Relaxed structures from a DFT study of Si on Al's site at the threading screw (c-type) dislocation in AlN (P63mc)

They can include metastable forms and reference structures, such as a clean host or a free molecule. Learned potentials proposed many of the starting structures, and made any amorphous part.

The defect in the dipole's cell (Al335N336Si, net moment 1 μB), relaxed in r2SCAN:
672
Lattice="17.0646 -18.8737 2.4891 20.2065 18.8737 -2.4891 0 0 9.9566" pbc="T T T"
N 26.645 11.679 -1.414
N 17.373 11.681 -1.316
N 15.832 14.347 -1.282
N 20.462 11.689 -1.196
N 23.556 11.689 -1.23
N 18.914 14.403 -1.08
Al 14.226 9.901 -1.021
N 22.013 14.399 -1.037
Al 26.671 9.875 -0.873
Al 15.798 7.229 -0.824
Al 25.118 7.181 -0.752
Al 17.351 9.887 -0.759
Al 15.792 12.551 -0.809
N 20.458 17.104 -0.775
Al 23.564 9.881 -0.688
Al 25.122 12.574 -0.669
Al 17.345 4.507 -0.559
Al 18.9 7.19 -0.648
Al 22.011 7.182 -0.625
Al 20.457 9.883 -0.649
Al 18.904 12.581 -0.609
Al 22.013 12.579 -0.565
Al 20.453 4.495 -0.473
Al 23.575 4.48 -0.534
Al 17.347 15.269 -0.483
Al 20.461 15.274 -0.371
Al 18.899 1.811 -0.238
Al 22.015 1.805 -0.236
N 34.383 1.809 -0.225
N 4.915 4.51 -0.104
Al 1.807 0.885 0.103
Al 4.902 0.885 0.097
N 31.23 1.855 0.096
N 7.981 4.622 0.097
Al 14.112 -0.92 0.197
Al 26.559 -0.939 0.244
Al 35.967 0.882 0.159
N 9.335 2.082 0.176
N 32.844 4.523 0.23
Al 7.943 0.93 0.253
Al 32.795 0.911 0.313
N 9.598 7.22 0.399
Al 15.763 -3.578 0.492
Al 25.058 -3.595 0.498
Al 6.456 3.6 0.484
N 11.156 9.915 0.54
N 11.065 -4.502 0.603
Al 29.619 -1.504 0.641
N 11.158 4.515 0.587
N 29.759 -4.481 0.679
Al 11.064 1.504 0.674
N 29.714 4.498 0.682
Al 12.662 -3.527 0.825
Al 7.98 6.357 0.806
N 12.708 7.219 0.759
Al 26.593 -6.342 0.874
Al 28.04 -3.752 0.88
Al 31.323 3.546 0.929
Al 9.449 3.779 0.883
N 28.185 7.186 0.877
N 14.254 9.921 0.882
N 12.872 1.97 1.036
N 26.633 9.873 1.027
N 7.98 -4.487 1.061
N 31.438 -1.903 1.123
N 26.616 4.478 1.104
N 14.279 4.563 1.095
N 15.814 7.222 1.078
N 25.083 7.18 1.145
N 17.361 9.905 1.139
N 15.806 12.614 1.086
Al 11.13 -6.287 1.181
N 9.564 -1.735 1.229
N 28.179 1.731 1.199
Al 11.117 6.315 1.165
N 23.544 9.89 1.212
N 25.094 12.593 1.233
Al 9.572 -8.994 1.321
Al 29.732 -6.276 1.268
N 17.343 4.479 1.341
Al 29.778 6.276 1.283
N 18.9 7.184 1.252
N 21.997 7.177 1.277
Al 12.67 9.012 1.317
N 20.453 9.891 1.251
N 18.91 12.605 1.29
N 22.002 12.598 1.335
N 4.905 -4.479 1.354
N 20.442 4.471 1.429
N 23.546 4.461 1.369
N 17.366 15.312 1.409
Al 9.566 -3.618 1.516
N 6.433 -1.775 1.535
N 25.084 1.738 1.545
Al 28.206 3.598 1.542
Al 28.221 8.974 1.467
Al 14.216 11.71 1.482
N 20.459 15.301 1.527
Al 8.017 -6.303 1.555
Al 31.325 -3.623 1.648
N 15.765 1.753 1.576
Al 12.702 3.689 1.557
Al 26.662 6.284 1.63
Al 14.234 6.353 1.574
Al 15.783 9.017 1.624
N 3.356 -1.771 1.68
N 34.401 -1.753 1.671
N 18.876 1.77 1.663
N 21.985 1.765 1.666
Al 25.107 8.974 1.717
Al 26.655 11.646 1.669
Al 17.332 6.301 1.812
Al 18.894 8.988 1.802
Al 22.004 8.981 1.835
Al 17.342 11.691 1.759
Al 23.559 11.677 1.848
Al 15.78 14.394 1.766
Al 6.472 -3.611 1.923
Al 15.769 3.611 1.912
Al 25.115 3.586 1.94
Al 20.445 6.29 1.908
Al 23.557 6.281 1.852
Al 20.452 11.681 1.88
N 17.295 -0.927 1.986
N 20.415 -0.923 1.971
N 23.52 -0.936 1.996
N 1.8 0.924 2.004
N 4.904 0.931 2.003
Al 18.898 14.378 1.998
Al 22.01 14.374 2.04
Al 3.364 -3.603 2.086
N 14.089 -0.973 2.116
Al 29.384 0.776 2.127
N 7.949 0.944 2.119
N 35.951 0.93 2.055
Al 18.881 3.602 2.069
Al 21.996 3.596 2.078
N 26.593 -1.03 2.168
Al 7.884 -0.884 2.229
Al 10.669 -0.71 2.208
Al 26.567 0.861 2.224
Al 14.133 0.95 2.185
N 32.761 0.953 2.232
N 18.869 -14.376 2.34
N 18.863 -3.609 2.253
N 21.974 -3.613 2.266
N 29.345 -0.976 2.344
Al 32.765 -0.952 2.293
Al 4.898 -0.911 2.345
Al 17.311 0.913 2.331
Al 23.529 0.905 2.341
Al 20.457 17.069 2.295
N 15.748 -14.375 2.44
N 20.424 -6.295 2.433
N 15.747 -3.616 2.387
N 25.076 -3.633 2.405
Al 1.806 -0.909 2.391
Al 35.962 -0.908 2.398
Al 20.426 0.911 2.359
N 10.977 1.007 2.438
N 6.474 3.625 2.39
N 17.315 -11.688 2.52
N 20.425 -11.678 2.487
N 18.871 -8.989 2.519
N 21.978 -8.978 2.549
N 17.314 -6.298 2.49
N 23.538 -6.305 2.525
N 23.523 -11.64 2.604
N 15.766 -9 2.635
N 14.204 -11.672 2.701
N 25.1 -8.984 2.728
N 14.205 -6.338 2.692
N 12.634 -3.68 2.73
N 28.145 -3.59 2.742
Al 15.735 -1.765 2.724
Al 18.86 -1.779 2.658
Al 21.963 -1.782 2.669
Al 3.354 1.783 2.684
N 9.553 3.705 2.742
N 8.025 6.335 2.706
N 26.651 -6.298 2.773
Al 25.021 -1.809 2.796
Al 6.436 1.789 2.779
Al 34.39 1.763 2.819
N 31.296 3.687 2.828
Al 17.319 -15.295 2.889
Al 20.423 -15.293 2.863
N 12.642 -8.992 2.89
Al 20.417 -4.478 2.906
Al 18.875 -12.597 3.038
N 11.078 -11.679 3.003
Al 17.321 -4.478 2.963
Al 23.511 -4.49 2.987
Si 28.076 -1.84 3.032
Al 9.492 1.859 3.047
Al 4.908 4.488 2.971
Al 14.213 -15.295 3.064
Al 15.773 -12.596 3.145
Al 21.97 -12.583 3.081
Al 17.331 -9.899 3.147
Al 20.424 -9.887 3.107
Al 18.876 -7.184 3.068
Al 21.968 -7.178 3.092
N 11.082 -6.303 3.083
N 11.158 6.29 3.066
Al 23.514 -9.864 3.219
N 9.532 -8.992 3.22
Al 15.787 -7.204 3.194
N 29.773 -6.225 3.172
Al 14.238 -4.538 3.176
Al 7.977 4.53 3.228
N 29.734 6.296 3.184
N 12.708 8.987 3.217
Al 14.229 -9.889 3.331
Al 25.069 -7.185 3.267
Al 26.581 -4.494 3.26
Al 12.722 -1.958 3.317
Al 32.893 4.534 3.278
Al 12.674 -12.581 3.392
N 9.424 -3.723 3.385
Al 31.366 1.959 3.41
N 28.072 3.707 3.423
N 28.191 8.984 3.367
N 14.258 11.696 3.378
Al 26.634 -9.863 3.47
Al 12.677 -7.203 3.48
N 7.957 -6.331 3.456
N 12.669 3.533 3.454
N 14.247 6.283 3.469
N 26.609 6.318 3.531
Al 9.565 7.204 3.47
N 15.805 8.989 3.523
Al 11.121 -9.899 3.628
Al 28.186 -7.161 3.578
N 31.325 -3.458 3.568
N 25.083 8.987 3.618
Al 11.123 9.905 3.618
N 26.637 11.666 3.57
N 15.85 14.374 3.649
Al 11.099 -4.516 3.669
Al 11.074 4.507 3.684
Al 29.744 4.498 3.748
N 17.345 6.275 3.711
N 18.907 8.976 3.702
N 21.999 8.979 3.736
N 17.373 11.679 3.654
N 23.553 11.693 3.749
Al 9.566 -7.213 3.84
Al 29.727 -4.439 3.77
N 6.431 -3.576 3.832
N 10.962 -1.367 3.803
N 29.625 1.358 3.771
N 15.783 3.569 3.803
N 25.069 3.566 3.848
N 20.444 6.272 3.808
N 23.535 6.27 3.755
Al 12.662 7.202 3.848
N 20.462 11.687 3.781
Al 28.215 7.193 3.948
N 18.925 14.391 3.899
N 22.019 14.399 3.942
N 3.345 -3.574 3.986
N 18.882 3.576 3.967
N 21.979 3.571 3.978
Al 14.222 9.899 3.96
N 7.905 -0.865 4.076
N 14.122 0.871 4.099
N 26.54 0.858 4.069
Al 14.196 4.495 4.148
Al 26.663 9.87 4.11
Al 15.8 12.566 4.149
Al 7.969 -4.597 4.177
Al 9.287 -2.055 4.208
N 4.885 -0.876 4.244
N 32.824 -0.853 4.224
N 17.304 0.88 4.224
N 23.509 0.874 4.239
Al 27.964 2.023 4.22
Al 26.615 4.57 4.22
Al 15.774 7.199 4.154
Al 25.094 7.206 4.228
Al 17.343 9.881 4.215
N 20.49 17.102 4.196
N 1.802 -0.878 4.289
N 35.972 -0.87 4.29
N 20.419 0.881 4.257
Al 12.456 1.771 4.255
Al 18.887 7.187 4.328
Al 20.451 9.881 4.328
Al 23.556 9.889 4.291
Al 25.121 12.577 4.309
Al 4.905 -4.506 4.433
Al 17.312 4.498 4.416
Al 23.542 4.494 4.447
Al 21.998 7.187 4.355
Al 18.906 12.573 4.369
Al 22.013 12.58 4.414
Al 20.433 4.496 4.505
Al 17.366 15.26 4.491
N 15.8 -1.822 4.62
N 18.883 -1.81 4.556
N 21.986 -1.811 4.569
Al 31.286 -1.78 4.577
N 3.381 1.81 4.585
Al 15.704 1.807 4.596
Al 20.471 15.271 4.603
N 28.156 -1.894 4.748
Al 6.436 -1.809 4.672
N 25.087 -1.815 4.685
Al 34.4 -1.801 4.696
N 6.519 1.812 4.681
Al 18.858 1.81 4.733
Al 21.973 1.808 4.748
Al 25.068 1.803 4.667
N 34.442 1.824 4.718
N 17.314 -15.263 4.789
N 20.428 -15.261 4.763
N 20.434 -4.499 4.806
Al 3.353 -1.809 4.764
N 18.877 -12.579 4.939
N 17.326 -4.506 4.863
N 23.552 -4.504 4.889
N 9.699 1.863 4.904
N 4.939 4.501 4.874
N 14.195 -15.263 4.961
N 15.761 -12.578 5.045
N 21.987 -12.567 4.983
N 17.327 -9.897 5.047
N 20.434 -9.883 5.008
N 18.88 -7.195 4.969
N 21.99 -7.187 4.993
N 23.543 -9.87 5.118
N 15.786 -7.228 5.093
N 14.263 -4.615 5.072
N 26.672 -4.515 5.145
Al 17.341 -0.879 5.058
Al 20.431 -0.881 5.05
Al 23.528 -0.877 5.088
Al 26.681 -0.895 5.14
Al 1.823 0.886 5.081
Al 4.937 0.882 5.086
Al 35.996 0.887 5.131
N 8.057 4.521 5.118
Al 17.312 -17.092 5.197
N 14.21 -9.879 5.23
N 25.108 -7.196 5.163
N 12.911 -2.075 5.15
Al 14.302 -0.924 5.224
Al 8.13 0.925 5.183
N 32.895 4.597 5.176
N 12.654 -12.54 5.285
Al 18.882 -3.577 5.333
Al 21.982 -3.578 5.344
Al 32.94 0.934 5.337
N 31.514 2.04 5.252
Al 18.874 -14.395 5.418
N 26.67 -9.876 5.368
N 12.648 -7.207 5.382
N 9.61 7.203 5.367
Al 15.77 -14.398 5.518
N 11.09 -9.891 5.528
N 28.238 -7.182 5.474
Al 20.429 -6.276 5.512
Al 15.787 -3.594 5.453
Al 25.081 -3.576 5.497
Al 6.479 3.583 5.478
N 11.155 9.894 5.518
Al 17.331 -11.698 5.598
Al 20.425 -11.687 5.565
Al 18.88 -8.986 5.597
Al 21.973 -8.974 5.63
Al 17.337 -6.286 5.564
Al 23.531 -6.279 5.607
N 11.088 -4.505 5.568
N 11.178 4.509 5.578
N 29.724 4.505 5.65
Al 23.513 -11.665 5.691
Al 15.794 -9.003 5.715
N 9.537 -7.204 5.741
N 29.811 -4.46 5.654
Al 11.184 -1.496 5.652
Al 29.807 1.307 5.714
N 12.704 7.201 5.745
Al 14.235 -11.676 5.776
Al 25.079 -8.98 5.806
Al 14.265 -6.349 5.785
Al 26.633 -6.287 5.848
Al 28.166 -3.514 5.82
Al 9.58 3.534 5.804
Al 8.018 6.3 5.777
N 28.184 7.203 5.849
Al 12.797 -3.772 5.859
N 14.259 9.893 5.859
Al 12.677 -8.998 5.968
N 9.376 -1.961 6.02
N 28.022 1.912 6.036
Al 31.412 3.735 5.959
N 14.266 4.493 6.031
N 26.643 9.896 6.009
N 15.851 12.539 6.05
Al 11.121 -11.685 6.087
Al 11.128 -6.305 6.147
N 7.968 -4.553 6.081
N 26.616 4.529 6.124
N 15.809 7.195 6.05
N 25.082 7.2 6.129
N 17.371 9.874 6.114
N 12.681 1.744 6.196
Al 11.114 6.292 6.155
N 18.904 7.176 6.23
N 20.458 9.887 6.23
N 23.547 9.898 6.191
N 25.106 12.605 6.208
Al 9.573 -8.998 6.297
Al 29.731 -6.255 6.255
N 4.906 -4.473 6.332
N 17.343 4.48 6.319
N 23.546 4.464 6.348
Al 29.774 6.295 6.25
N 21.999 7.178 6.256
Al 12.672 8.996 6.295
N 18.923 12.59 6.271
N 22.012 12.599 6.314
N 31.478 -1.795 6.445
N 20.446 4.47 6.407
Al 28.227 8.989 6.446
Al 14.234 11.681 6.447
N 17.388 15.287 6.399
Al 9.545 -3.68 6.541
N 15.813 1.78 6.5
Al 12.68 3.624 6.486
Al 14.228 6.306 6.528
N 20.478 15.299 6.503
Al 8.012 -6.344 6.558
Al 31.344 -3.652 6.649
N 34.505 -1.78 6.594
N 6.484 -1.746 6.568
N 25.112 1.733 6.566
N 18.893 1.772 6.635
N 21.998 1.764 6.649
Al 28.203 3.639 6.578
Al 26.661 6.32 6.628
Al 15.785 8.994 6.597
Al 26.678 11.681 6.647
N 3.378 -1.768 6.665
Al 25.113 8.992 6.699
Al 17.366 11.651 6.738
Al 17.335 6.298 6.79
Al 23.561 6.284 6.832
Al 18.903 8.977 6.781
Al 22.01 8.982 6.814
Al 23.571 11.684 6.826
Al 15.852 14.275 6.771
Al 6.479 -3.606 6.902
Al 15.776 3.614 6.889
Al 25.121 3.59 6.922
Al 20.45 6.287 6.887
Al 20.465 11.676 6.859
N 17.34 -0.927 6.964
N 20.442 -0.923 6.951
N 23.561 -0.933 6.983
N 1.825 0.925 6.982
N 4.948 0.933 6.982
N 35.988 0.928 7.037
Al 18.888 3.603 7.044
Al 18.923 14.366 6.976
Al 22.027 14.374 7.019
N 17.33 -17.061 7.097
Al 3.371 -3.6 7.068
N 26.777 -1.004 7.061
N 14.298 -0.936 7.088
N 8.155 0.98 7.104
Al 22.002 3.595 7.059
N 18.88 -3.61 7.233
N 21.991 -3.613 7.243
Al 8.117 -0.944 7.173
Al 30.281 -0.608 7.223
Al 11.572 0.725 7.178
Al 14.36 0.891 7.197
Al 26.739 0.916 7.168
N 32.917 0.928 7.204
N 18.882 -14.376 7.319
Al 4.939 -0.908 7.327
Al 33.054 -0.903 7.318
Al 17.35 0.914 7.305
Al 20.445 0.911 7.338
Al 23.56 0.908 7.325
Al 20.49 17.063 7.282
N 15.766 -14.366 7.418
N 20.432 -6.298 7.412
N 15.77 -3.618 7.359
N 25.107 -3.622 7.391
N 11.274 -0.991 7.411
Al 1.832 -0.909 7.37
Al 36.022 -0.911 7.38
N 6.495 3.621 7.374
N 17.324 -11.684 7.499
N 20.436 -11.683 7.466
N 18.878 -8.991 7.498
N 21.987 -8.986 7.529
N 17.324 -6.301 7.466
N 23.546 -6.302 7.506
N 23.546 -11.673 7.587
N 15.773 -8.992 7.615
Al 18.888 -1.78 7.64
Al 21.993 -1.782 7.647
N 14.221 -11.648 7.675
N 25.102 -8.998 7.703
N 14.222 -6.324 7.685
N 26.655 -6.332 7.737
N 12.692 -3.694 7.718
N 28.224 -3.677 7.72
Al 15.808 -1.783 7.746
Al 25.127 -1.769 7.717
N 29.82 1.1 7.676
Al 3.381 1.784 7.659
Al 6.508 1.771 7.714
N 9.61 3.687 7.709
N 8.038 6.343 7.669
Al 20.437 -15.294 7.84
Al 34.447 1.784 7.832
N 31.342 3.707 7.827
Al 17.332 -15.292 7.868
N 12.645 -8.982 7.868
Al 17.335 -4.483 7.938
Al 20.431 -4.479 7.884
Al 14.23 -15.277 8.029
Al 18.883 -12.597 8.017
N 11.087 -11.666 7.989
Al 18.882 -7.186 8.047
N 11.087 -6.278 8.048
Al 23.53 -4.479 7.966
Al 12.752 -1.849 8.02
Al 4.919 4.481 7.953
Al 15.782 -12.588 8.12
Al 21.981 -12.594 8.063
Al 17.336 -9.896 8.127
Al 20.429 -9.89 8.086
Al 21.976 -7.181 8.07
N 11.162 6.309 8.057
Al 23.524 -9.885 8.195
N 9.537 -8.973 8.199
Al 15.797 -7.199 8.181
Al 25.073 -7.198 8.238
N 29.778 -6.288 8.157
Al 14.267 -4.522 8.203
Al 26.62 -4.524 8.192
Al 31.367 1.881 8.185
Al 8.005 4.543 8.157
N 29.738 6.286 8.151
N 12.71 8.996 8.195
Al 14.238 -9.874 8.311
Al 28.163 -1.931 8.255
Al 9.52 1.964 8.298
Al 32.92 4.529 8.296
N 28.194 8.977 8.346
Al 12.703 -12.538 8.376
Al 26.633 -9.882 8.445
N 9.577 -3.521 8.439
N 12.822 3.731 8.356
N 14.288 6.337 8.429
N 14.259 11.692 8.351
Al 12.681 -7.192 8.453
N 7.997 -6.273 8.453
N 31.448 -3.755 8.502
N 28.212 3.534 8.476
N 26.645 6.269 8.523
Al 9.566 7.206 8.453
N 15.816 9.005 8.499
Al 11.124 -9.884 8.608
Al 28.183 -7.187 8.557
Al 11.145 4.52 8.643
N 25.096 8.975 8.597
Al 11.12 9.897 8.596
Al 11.172 -4.497 8.666
Al 29.758 -4.502 8.734
Al 29.803 4.499 8.744
N 17.359 6.284 8.693
N 23.55 6.261 8.732
N 18.913 8.978 8.683
N 22.005 8.976 8.715
Al 9.584 -7.192 8.831
N 6.463 -3.561 8.793
N 29.921 -1.374 8.782
N 11.282 1.379 8.777
N 25.103 3.547 8.814
N 15.816 3.582 8.799
N 20.455 6.272 8.787
Al 12.678 7.216 8.814
N 18.905 3.576 8.944
Al 28.229 7.183 8.935
N 3.366 -3.573 8.967
N 14.34 0.873 9.045
N 22.001 3.569 8.958
Al 8.051 -4.488 9.135
N 8.125 -0.862 9.089
N 26.743 0.827 9.08
Al 14.278 4.601 9.147
Al 9.79 -1.765 9.247
N 4.943 -0.874 9.22
N 33 -0.879 9.161
N 17.363 0.881 9.205
N 20.452 0.881 9.236
N 23.566 0.874 9.217
Al 28.458 1.728 9.168
Al 12.958 2.062 9.18
Al 26.69 4.475 9.175
Al 31.588 -2.04 9.253
N 1.83 -0.88 9.269
N 36.014 -0.881 9.28
Al 4.937 -4.495 9.408
N 18.858 -1.807 9.54
N 21.968 -1.813 9.545
Al 6.544 -1.802 9.587
N 15.722 -1.806 9.648
N 25.05 -1.825 9.619
N 3.355 1.812 9.558
N 6.443 1.829 9.61
Al 15.812 1.813 9.636
Al 25.181 1.782 9.592
N 20.44 -15.261 9.74
Al 3.393 -1.807 9.736
Al 34.469 -1.818 9.732
N 17.326 -15.261 9.768
N 17.301 -4.498 9.841
N 20.419 -4.498 9.784
N 14.214 -15.256 9.933
N 18.878 -12.576 9.917
N 18.868 -7.191 9.948
N 23.527 -4.51 9.865
N 12.54 -1.855 9.878
N 15.765 -12.571 10.021
N 21.99 -12.574 9.963
N 17.32 -9.887 10.027
N 20.429 -9.884 9.986
N 21.979 -7.19 9.969
Al 17.305 -0.877 10.047
Al 20.417 -0.882 10.027
Al 23.51 -0.881 10.046
N 23.535 -9.879 10.093
N 15.761 -7.197 10.078
N 25.081 -7.227 10.138
N 26.586 -4.621 10.088
N 14.184 -4.514 10.094
N 27.917 -2.096 10.067
Al 17.336 -17.089 10.178
N 14.207 -9.872 10.21
N 12.666 -12.544 10.274
N 26.665 -9.879 10.348
Al 18.866 -3.576 10.31
Al 21.967 -3.579 10.321
Al 18.883 -14.393 10.396
N 12.634 -7.197 10.351
Al 15.782 -14.39 10.494
Al 20.427 -11.688 10.543
N 11.09 -9.887 10.506
N 28.221 -7.195 10.461
Al 17.325 -6.277 10.547
Al 20.421 -6.276 10.49
Al 17.331 -11.691 10.577
Al 18.876 -8.983 10.576
Al 21.969 -8.977 10.605
Al 23.518 -6.286 10.58
Al 23.516 -11.671 10.661
Al 15.784 -8.985 10.695
N 9.54 -7.196 10.728
Al 14.241 -11.67 10.76
Al 25.067 -8.997 10.784
Al 14.224 -6.294 10.757
Al 12.674 -8.987 10.946
Al 11.124 -11.685 11.06
N 17.308 -17.064 12.078
